Relaxed structures: P213 CoSi(100) on P63/mmc YCuO2(11-22)

4 cells of CoSi(100) on 1 of YCuO2(11-22), with [011] along [1-100]; the film is strained by −1.5% and −4.0% in the plane and +2.6% along its normal. The learned potential PET-MAD placed the film on the substrate, for up to three pairs of terminations. DFT then relaxed up to 6 Å on each side of the interface, with the rest of the substrate held and the rest of the film rigid, and the same atoms of each slab alone.

The interface (48 Co, 22 Cu, 44 O, 48 Si and 22 Y atoms), relaxed in r2SCAN+rVV10:
184
Lattice="6.0948 0 0 0 11.8803 0 0 0 46.08" pbc="T T F"
O 0.979 6.693 7.113
Cu 1.133 8.359 7.695
O 1.173 10.129 8.086
Y 5.937 5.588 8.344
Y 3.039 11.124 8.424
O 4.909 0.304 8.727
O 3.962 6.238 8.697
Cu 3.879 7.962 9.137
Cu 4.952 2.003 9.273
O 5.035 3.776 9.629
O 4.029 9.686 9.655
Y 6.091 10.678 9.86
Y 3.103 4.872 10.09
O 1.004 5.669 10.251
O 2.049 11.663 10.274
Cu 2.096 1.5 10.824
Cu 1.038 7.432 10.76
O 2.066 3.236 11.315
O 1.016 9.149 11.338
Y 0.016 4.115 11.619
Y 3.045 10.121 11.673
O 4.107 5.165 11.985
O 5.08 11.089 11.95
Cu 5.071 0.938 12.478
Cu 4.087 6.889 12.517
O 5.079 2.67 13.021
O 4.063 8.61 13.021
Y 3.047 3.648 13.324
Y 0 9.588 13.324
O 1.016 4.626 13.627
O 2.032 10.566 13.627
Cu 2.032 0.417 14.164
Cu 1.016 6.357 14.164
O 2.032 2.148 14.701
O 1.016 8.089 14.701
Y 0 3.127 15.005
Y 3.047 9.067 15.005
O 4.063 4.105 15.308
O 5.079 10.045 15.308
Cu 4.063 5.836 15.845
Cu 5.079 11.776 15.845
O 5.079 1.627 16.382
O 4.063 7.568 16.382
Y 3.047 2.606 16.685
Y 0 8.546 16.685
O 1.016 3.584 16.988
O 2.032 9.524 16.988
Cu 1.016 5.315 17.525
Cu 2.032 11.255 17.525
O 2.032 1.106 18.062
O 1.016 7.046 18.062
Y 0 2.085 18.365
Y 3.047 8.025 18.365
O 4.063 3.063 18.669
O 5.079 9.003 18.669
Cu 4.063 4.794 19.206
Cu 5.079 10.734 19.206
O 5.079 0.585 19.742
O 4.063 6.525 19.742
Y 3.047 1.563 20.046
Y 0 7.503 20.046
O 1.037 2.579 20.319
O 2.014 8.479 20.338
Cu 2.016 10.222 20.796
Cu 0.989 4.299 20.856
O 2.062 0.057 21.345
O 0.948 5.993 21.454
Y 0.067 1.084 21.684
Y 2.976 7.013 21.728
O 5.032 7.892 22.041
O 4.093 1.912 22.066
Cu 4.026 3.643 22.484
Cu 5.164 9.611 22.53
O 5.226 11.365 22.935
O 3.97 5.36 22.98
Y 3.161 0.211 23.353
Y 5.939 6.405 23.482
O 1.188 1.406 23.684
O 1.89 7.285 23.719
O 1.925 10.48 23.971
Cu 0.986 2.976 24.61
Y 2.824 5.67 24.815
Y 0.314 11.599 24.78
O 0.786 4.795 24.891
Cu 1.635 8.849 24.935
O 4.478 7.133 25.086
O 4.187 11.709 25.526
Cu 5.343 8.7 25.627
Co 3.746 1.17 26.943
Si 1.692 2.079 26.904
Co 0.766 4.167 26.864
Co 3.904 7.022 27.02
Si 1.701 7.958 27.034
Si 4.677 10.884 26.953
Co 0.716 10.001 27.07
Si 4.793 4.997 27.176
Si 5.288 2.635 27.691
Si 2.24 5.631 27.837
Si 2.174 11.58 27.793
Co 0.104 0.556 27.88
Co 3.201 3.54 27.898
Co 0.174 6.503 28.036
Si 5.267 8.587 27.951
Co 3.166 9.483 27.952
Co 1.015 2.666 29.121
Si 3.178 1.727 29.2
Co 4.079 5.628 29.244
Si 0.129 10.649 29.249
Co 4.056 11.559 29.183
Si 0.154 4.687 29.279
Si 3.177 7.675 29.269
Co 1.039 8.577 29.27
Co 1.637 0.339 30.129
Si 5.629 1.179 30.052
Co 4.699 3.284 30.134
Si 2.597 4.115 30.088
Si 2.585 10.102 30.107
Co 1.664 6.246 30.169
Si 5.65 7.111 30.154
Co 4.686 9.237 30.161
Co 3.799 1.197 31.434
Si 1.642 2.102 31.503
Co 0.76 4.151 31.455
Si 4.69 5.066 31.52
Co 3.799 7.13 31.464
Si 1.645 8.051 31.524
Co 0.744 10.11 31.451
Si 4.684 11.031 31.506
Si 5.272 2.683 32.345
Si 2.225 5.653 32.345
Si 5.272 8.623 32.345
Si 2.225 11.593 32.345
Co 0.12 0.564 32.389
Co 3.168 3.534 32.389
Co 0.12 6.504 32.389
Co 3.168 9.474 32.389
Co 1.013 2.661 33.697
Co 4.06 5.631 33.697
Co 1.013 8.601 33.697
Co 4.06 11.571 33.697
Si 3.178 1.753 33.756
Si 0.131 4.723 33.756
Si 3.178 7.693 33.756
Si 0.131 10.663 33.756
Co 1.652 0.317 34.62
Si 5.649 1.174 34.58
Co 4.7 3.287 34.62
Si 2.602 4.144 34.58
Co 1.652 6.257 34.62
Si 5.649 7.114 34.58
Co 4.7 9.227 34.62
Si 2.602 10.084 34.58
Co 3.821 1.196 35.895
Co 0.774 4.166 35.895
Co 3.821 7.136 35.895
Co 0.774 10.106 35.895
Si 1.656 2.102 35.982
Si 4.703 5.072 35.982
Si 1.656 8.042 35.982
Si 4.703 11.012 35.982
Co 0.126 0.566 36.804
Si 5.269 2.683 36.829
Co 3.173 3.537 36.804
Si 2.222 5.653 36.829
Co 0.126 6.507 36.804
Si 5.269 8.623 36.829
Co 3.173 9.477 36.804
Si 2.222 11.593 36.829
Co 1.042 2.7 38.088
Co 4.089 5.67 38.088
Co 1.042 8.64 38.088
Co 4.089 11.61 38.088
Si 3.188 1.786 38.348
Si 0.14 4.756 38.348
Si 3.188 7.727 38.348
Si 0.14 10.697 38.348
Co 1.634 0.324 38.963
Si 5.633 1.235 39.032
Co 4.681 3.294 38.963
Si 2.586 4.205 39.032
Co 1.634 6.264 38.963
Si 5.633 7.175 39.032
Co 4.681 9.234 38.963
Si 2.586 10.145 39.032

The slab of P63/mmc YCuO2(11-22) alone (22 Cu, 44 O and 22 Y atoms), relaxed in r2SCAN+rVV10:
88
Lattice="6.0948 0 0 0 11.8803 0 0 0 32" pbc="T T F"
O 0.979 6.693 6.888
Cu 1.133 8.359 7.471
O 1.173 10.129 7.862
Y 5.937 5.588 8.119
Y 3.039 11.124 8.2
O 4.909 0.304 8.503
O 3.962 6.238 8.473
Cu 3.879 7.962 8.912
Cu 4.952 2.003 9.049
O 5.035 3.776 9.405
O 4.029 9.686 9.431
Y 6.091 10.678 9.636
Y 3.103 4.872 9.866
O 1.004 5.669 10.027
O 2.049 11.663 10.05
Cu 1.038 7.432 10.535
Cu 2.096 1.5 10.6
O 2.066 3.236 11.091
O 1.016 9.149 11.113
Y 0.016 4.115 11.394
Y 3.045 10.121 11.449
O 5.08 11.089 11.726
O 4.107 5.165 11.761
Cu 5.071 0.938 12.253
Cu 4.087 6.889 12.293
O 5.079 2.67 12.796
O 4.063 8.61 12.796
Y 3.047 3.648 13.1
Y 0 9.588 13.1
O 1.016 4.626 13.403
O 2.032 10.566 13.403
Cu 2.032 0.417 13.94
Cu 1.016 6.357 13.94
O 2.032 2.148 14.477
O 1.016 8.089 14.477
Y 0 3.127 14.78
Y 3.047 9.067 14.78
O 4.063 4.105 15.083
O 5.079 10.045 15.083
Cu 4.063 5.836 15.62
Cu 5.079 11.776 15.62
O 5.079 1.627 16.157
O 4.063 7.568 16.157
Y 3.047 2.606 16.46
Y 0 8.546 16.46
O 1.016 3.584 16.764
O 2.032 9.524 16.764
Cu 1.016 5.315 17.301
Cu 2.032 11.255 17.301
O 2.032 1.106 17.838
O 1.016 7.046 17.838
Y 0 2.085 18.141
Y 3.047 8.025 18.141
O 4.063 3.063 18.444
O 5.079 9.003 18.444
Cu 4.063 4.794 18.981
Cu 5.079 10.734 18.981
O 5.079 0.585 19.518
O 4.063 6.525 19.518
Y 3.047 1.563 19.822
Y 0 7.503 19.822
O 1.045 2.603 20.076
O 2.035 8.466 20.126
Cu 1.999 10.2 20.641
Cu 1.002 4.311 20.657
O 1.988 0.05 21.168
O 0.948 6.013 21.231
Y 3.022 6.928 21.448
Y 0.011 1.19 21.493
O 5.022 7.947 21.769
O 3.988 1.966 21.894
Cu 5.087 9.69 22.261
Cu 3.963 3.69 22.393
O 5.154 11.475 22.64
O 4.023 5.418 22.937
Y 3.014 0.167 23.172
Y 6.005 6.527 23.301
O 1.992 7.36 23.419
O 1.07 1.554 23.529
Cu 1.892 9.095 23.798
Cu 1.078 3.318 23.974
O 1.585 10.769 24.197
O 1.058 5.029 24.538
Y 6.029 11.84 24.65
Y 3.001 6.035 24.718
O 4.65 7.436 24.868
Cu 4.333 9.275 24.911
O 4.124 11.133 25.097

The strained slab of P213 CoSi(100) alone (48 Co and 48 Si atoms), relaxed in r2SCAN+rVV10:
96
Lattice="6.0948 0 0 0 11.8803 0 0 0 25.6" pbc="T T F"
Co 3.81 1.117 6.849
Si 1.727 2.042 6.797
Co 0.763 4.087 6.849
Si 4.775 5.012 6.797
Co 3.81 7.057 6.849
Si 1.727 7.983 6.797
Co 0.763 10.027 6.849
Si 4.775 10.953 6.797
Si 5.286 2.647 7.513
Si 2.239 5.617 7.513
Si 5.286 8.587 7.513
Si 2.239 11.557 7.513
Co 0.158 0.564 7.696
Co 3.205 3.534 7.696
Co 0.158 6.504 7.696
Co 3.205 9.474 7.696
Si 3.18 1.712 9.008
Co 1.029 2.624 8.986
Si 0.133 4.682 9.008
Co 4.076 5.594 8.986
Si 3.18 7.652 9.008
Co 1.029 8.565 8.986
Si 0.133 10.622 9.008
Co 4.076 11.534 8.986
Co 1.647 0.299 9.901
Si 5.638 1.153 9.852
Co 4.694 3.269 9.901
Si 2.59 4.123 9.852
Co 1.647 6.239 9.901
Si 5.638 7.093 9.852
Co 4.694 9.21 9.901
Si 2.59 10.063 9.852
Co 3.798 1.173 11.208
Co 0.751 4.144 11.208
Co 3.798 7.114 11.208
Co 0.751 10.084 11.208
Si 1.642 2.088 11.264
Si 4.69 5.058 11.264
Si 1.642 8.028 11.264
Si 4.69 10.998 11.264
Co 0.122 0.543 12.142
Si 5.274 2.663 12.098
Co 3.169 3.514 12.142
Si 2.226 5.633 12.098
Co 0.122 6.484 12.142
Si 5.274 8.603 12.098
Co 3.169 9.454 12.142
Si 2.226 11.573 12.098
Co 1.014 2.641 13.45
Co 4.062 5.611 13.45
Co 1.014 8.581 13.45
Co 4.062 11.551 13.45
Si 3.179 1.732 13.509
Si 0.132 4.703 13.509
Si 3.179 7.673 13.509
Si 0.132 10.643 13.509
Si 5.651 1.154 14.333
Si 2.603 4.124 14.333
Si 5.651 7.094 14.333
Si 2.603 10.064 14.333
Co 1.654 0.297 14.373
Co 4.701 3.267 14.373
Co 1.654 6.237 14.373
Co 4.701 9.207 14.373
Co 3.822 1.176 15.648
Co 0.775 4.146 15.648
Co 3.822 7.116 15.648
Co 0.775 10.086 15.648
Si 1.657 2.082 15.735
Si 4.705 5.052 15.735
Si 1.657 8.022 15.735
Si 4.705 10.992 15.735
Co 0.127 0.546 16.557
Si 5.271 2.663 16.582
Co 3.174 3.516 16.557
Si 2.223 5.633 16.582
Co 0.127 6.487 16.557
Si 5.271 8.603 16.582
Co 3.174 9.457 16.557
Si 2.223 11.573 16.582
Co 1.043 2.68 17.841
Co 4.09 5.65 17.841
Co 1.043 8.62 17.841
Co 4.09 11.59 17.841
Si 3.189 1.766 18.101
Si 0.141 4.736 18.101
Si 3.189 7.706 18.101
Si 0.141 10.677 18.101
Co 1.635 0.304 18.716
Co 4.683 3.274 18.716
Co 1.635 6.244 18.716
Co 4.683 9.214 18.716
Si 5.635 1.215 18.785
Si 2.587 4.185 18.785
Si 5.635 7.155 18.785
Si 2.587 10.125 18.785
